Relaxed structures: Ti2Al3

Films of Ti2Al3 with (110) faces were cut to different thicknesses. Each has the bulk's composition, and bare surfaces. Indices refer to the conventional cell of the ordered crystal (P4/m). On the cubic axes of the simpler crystal in which Al and Ti aren't told apart, (110) is of the type {210}. The in-plane lattice was held at the bulk's, and all atoms relaxed.

Ti2Al3 (P4/m), relaxed in PBEsol:
{"group": "P4/m", "cell": {"a": 6.269, "c": 3.993}, "sites": [["Al", "1a", 0, 0, 0], ["Al", "1d", 0.5, 0.5, 0.5], ["Al", "4k", 0.1017, 0.6899, 0.5], ["Ti", "4j", 0.1976, 0.3798, 0]]}

The (110) surface of Ti2Al3 (P4/m), 4.4 Å film, relaxed in r2SCAN:
10
Lattice="4.0166 0 0 0 8.8971 0 0 0 16.7439" pbc="T T F"
Al 2.008 5.252 6.705
Ti 0 0.922 6.804
Al 2.008 2.636 7.48
Ti 0 7.072 7.45
Al 2.008 0 8.372
Al 0 4.449 8.372
Ti 0 1.825 9.294
Al 2.008 6.261 9.264
Ti 0 7.975 9.94
Al 2.008 3.645 10.039

The (110) surface of Ti2Al3 (P4/m), 4.4 Å film, relaxed in PBEsol:
10
Lattice="3.9925 0 0 0 8.866 0 0 0 16.7439" pbc="T T F"
Al 1.996 5.267 6.703
Ti 0 0.891 6.809
Al 1.996 2.625 7.445
Ti 0 7.057 7.492
Al 1.996 0 8.372
Al 0 4.433 8.372
Ti 0 1.809 9.252
Al 1.996 6.241 9.299
Ti 0 7.975 9.935
Al 1.996 3.599 10.041

The (110) surface of Ti2Al3 (P4/m), 8.9 Å film, relaxed in r2SCAN:
20
Lattice="4.0166 0 0 0 8.8971 0 0 0 21.176" pbc="T T F"
Al 2.008 5.469 6.632
Ti 0 0.993 6.689
Al 2.008 2.696 7.398
Ti 0 7.134 7.606
Al 0 4.422 8.156
Al 2.008 0.037 8.361
Ti 0 1.883 9.204
Al 2.008 6.299 9.282
Al 2.008 3.536 10.137
Ti 0 8.093 10.294
Ti 0 5.253 10.882
Al 2.008 0.912 11.039
Al 2.008 7.046 11.895
Ti 0 2.566 11.972
Al 2.008 4.412 12.815
Al 0 0.026 13.02
Ti 0 6.211 13.57
Al 2.008 1.752 13.778
Ti 0 3.455 14.487
Al 2.008 7.877 14.544

The (110) surface of Ti2Al3 (P4/m), 8.9 Å film, relaxed in PBEsol:
20
Lattice="3.9925 0 0 0 8.866 0 0 0 21.176" pbc="T T F"
Al 1.996 5.47 6.624
Ti 0 0.946 6.722
Al 1.996 2.67 7.39
Ti 0 7.119 7.63
Al 0 4.405 8.161
Al 1.996 0.035 8.383
Ti 0 1.87 9.212
Al 1.996 6.276 9.286
Al 1.996 3.52 10.134
Ti 0 8.063 10.299
Ti 0 5.236 10.877
Al 1.996 0.913 11.042
Al 1.996 7.023 11.89
Ti 0 2.563 11.964
Al 1.996 4.398 12.793
Al 0 0.028 13.015
Ti 0 6.18 13.546
Al 1.996 1.763 13.786
Ti 0 3.487 14.454
Al 1.996 7.829 14.552

The (110) surface of Ti2Al3 (P4/m), 13.3 Å film, relaxed in r2SCAN:
30
Lattice="4.0166 0 0 0 8.8971 0 0 0 25.6081" pbc="T T F"
Al 2.008 5.463 6.616
Ti 0 0.994 6.705
Al 2.008 2.711 7.409
Ti 0 7.134 7.574
Al 0 4.432 8.151
Al 2.008 0.042 8.35
Ti 0 1.906 9.225
Al 2.008 6.295 9.26
Al 2.008 3.549 10.154
Ti 0 8.089 10.246
Ti 0 5.254 10.887
Al 2.008 0.937 10.999
Al 2.008 7.06 11.866
Ti 0 2.59 12.019
Al 0 0 12.804
Al 2.008 4.449 12.804
Ti 0 6.307 13.589
Al 2.008 1.837 13.742
Al 2.008 7.96 14.609
Ti 0 3.643 14.721
Ti 0 0.809 15.362
Al 2.008 5.348 15.454
Al 2.008 2.602 16.348
Ti 0 6.991 16.383
Al 2.008 8.855 17.259
Al 0 4.465 17.457
Ti 0 1.763 18.034
Al 2.008 6.186 18.199
Ti 0 7.903 18.903
Al 2.008 3.434 18.992

The (110) surface of Ti2Al3 (P4/m), 13.3 Å film, relaxed in PBEsol:
30
Lattice="3.9925 0 0 0 8.866 0 0 0 25.6081" pbc="T T F"
Al 1.996 5.465 6.619
Ti 0 0.961 6.746
Al 1.996 2.69 7.409
Ti 0 7.119 7.607
Al 0 4.42 8.171
Al 1.996 0.042 8.376
Ti 0 1.899 9.239
Al 1.996 6.274 9.275
Al 1.996 3.537 10.163
Ti 0 8.062 10.255
Ti 0 5.24 10.895
Al 1.996 0.937 11.005
Al 1.996 7.035 11.871
Ti 0 2.585 12.019
Al 0 0 12.804
Al 1.996 4.433 12.804
Ti 0 6.281 13.589
Al 1.996 1.831 13.737
Al 1.996 7.929 14.603
Ti 0 3.626 14.713
Ti 0 0.804 15.353
Al 1.996 5.329 15.445
Al 1.996 2.592 16.333
Ti 0 6.967 16.369
Al 1.996 8.824 17.232
Al 0 4.446 17.437
Ti 0 1.747 18.001
Al 1.996 6.176 18.199
Ti 0 7.905 18.862
Al 1.996 3.401 18.989

The (110) surface of Ti2Al3 (P4/m), 17.7 Å film, relaxed in r2SCAN:
40
Lattice="4.0166 0 0 0 8.8971 0 0 0 30.0402" pbc="T T F"
Al 2.008 5.461 6.609
Ti 0 0.992 6.698
Al 2.008 2.712 7.394
Ti 0 7.131 7.568
Al 0 4.434 8.144
Al 2.008 0.043 8.338
Ti 0 1.909 9.216
Al 2.008 6.297 9.255
Al 2.008 3.554 10.145
Ti 0 8.092 10.23
Ti 0 5.258 10.882
Al 2.008 0.938 10.988
Al 2.008 7.07 11.863
Ti 0 2.593 12.002
Al 0 0.005 12.789
Al 2.008 4.456 12.792
Ti 0 6.33 13.596
Al 2.008 1.838 13.725
Al 2.008 7.966 14.623
Ti 0 3.641 14.688
Ti 0 0.807 15.353
Al 2.008 5.38 15.417
Al 2.008 2.611 16.315
Ti 0 7.016 16.444
Al 2.008 8.89 17.248
Al 0 4.443 17.252
Ti 0 1.855 18.038
Al 2.008 6.275 18.178
Al 2.008 3.51 19.052
Ti 0 8.087 19.158
Ti 0 5.254 19.81
Al 2.008 0.895 19.895
Ti 0 2.54 20.824
Al 2.008 7.049 20.786
Al 2.008 4.406 21.702
Al 0 0.015 21.897
Ti 0 6.214 22.472
Al 2.008 1.737 22.646
Ti 0 3.457 23.343
Al 2.008 7.885 23.431

The (110) surface of Ti2Al3 (P4/m), 17.7 Å film, relaxed in PBEsol:
40
Lattice="3.9925 0 0 0 8.866 0 0 0 30.0402" pbc="T T F"
Al 1.996 5.461 6.619
Ti 0 0.957 6.745
Al 1.996 2.688 7.403
Ti 0 7.114 7.609
Al 0 4.42 8.172
Al 1.996 0.041 8.373
Ti 0 1.899 9.237
Al 1.996 6.275 9.277
Al 1.996 3.541 10.161
Ti 0 8.065 10.248
Ti 0 5.244 10.898
Al 1.996 0.938 11.003
Al 1.996 7.046 11.875
Ti 0 2.587 12.01
Al 0 0.008 12.799
Al 1.996 4.441 12.799
Ti 0 6.307 13.603
Al 1.996 1.833 13.73
Al 1.996 7.938 14.628
Ti 0 3.628 14.686
Ti 0 0.805 15.355
Al 1.996 5.361 15.412
Al 1.996 2.6 16.311
Ti 0 6.992 16.438
Al 0 4.425 17.241
Al 1.996 8.858 17.241
Ti 0 1.846 18.03
Al 1.996 6.253 18.165
Al 1.996 3.495 19.038
Ti 0 8.055 19.142
Ti 0 5.234 19.792
Al 1.996 0.892 19.879
Ti 0 2.534 20.804
Al 1.996 7.024 20.763
Al 1.996 4.392 21.667
Al 0 0.013 21.869
Ti 0 6.185 22.432
Al 1.996 1.745 22.637
Ti 0 3.476 23.295
Al 1.996 7.838 23.422
